Relaxed structures: Ti2HgC2

A uniaxial stress strained Ti2HgC2 along [110]. Positive strain is tensile. Indices refer to the conventional cell of the ordered crystal (P4mm). The atoms and the rest of the lattice relaxed, so that the only stress is the imposed one.

Ti2HgC2 (P4mm), -1.5% uniaxial strain along [110], relaxed in PBE:
{"group": "Cmm2", "cell": {"a": 5.585, "b": 5.683, "c": 5.372}, "sites": [["C", "2a", 0, 0, 0.9644], ["C", "2b", 0, 0.5, 0.7327], ["Hg", "2b", 0, 0.5, 0.3188], ["Ti", "4c", 0.25, 0.25, 0.873]]}

Ti2HgC2 (P4mm), -0.75% uniaxial strain along [110], relaxed in PBE:
{"group": "Cmm2", "cell": {"a": 5.627, "b": 5.676, "c": 5.362}, "sites": [["C", "2a", 0, 0, 0.9623], ["C", "2b", 0, 0.5, 0.7346], ["Hg", "2b", 0, 0.5, 0.3193], ["Ti", "4c", 0.25, 0.25, 0.8728]]}

Ti2HgC2 (P4mm), +0.75% uniaxial strain along [110], relaxed in PBE:
{"group": "Cmm2", "cell": {"a": 5.664, "b": 5.713, "c": 5.34}, "sites": [["C", "2a", 0, 0, 0.0416], ["C", "2b", 0, 0.5, 0.2617], ["Hg", "2b", 0, 0.5, 0.6797], ["Ti", "4c", 0.25, 0.25, 0.1276]]}

Ti2HgC2 (P4mm), +1.5% uniaxial strain along [110], relaxed in PBE:
{"group": "Cmm2", "cell": {"a": 5.658, "b": 5.755, "c": 5.329}, "sites": [["C", "2a", 0, 0, 0.0433], ["C", "2b", 0, 0.5, 0.2599], ["Hg", "2b", 0, 0.5, 0.6793], ["Ti", "4c", 0.25, 0.25, 0.1278]]}

Ti2HgC2 (P4mm), +1.5% uniaxial strain along [110], other dimensions held, relaxed in PBE:
{"group": "Cmm2", "cell": {"a": 5.67, "b": 5.755, "c": 5.352}, "sites": [["C", "2a", 0, 0, 0.0445], ["C", "2b", 0, 0.5, 0.2595], ["Hg", "2b", 0, 0.5, 0.6785], ["Ti", "4c", 0.25, 0.25, 0.1278]]}
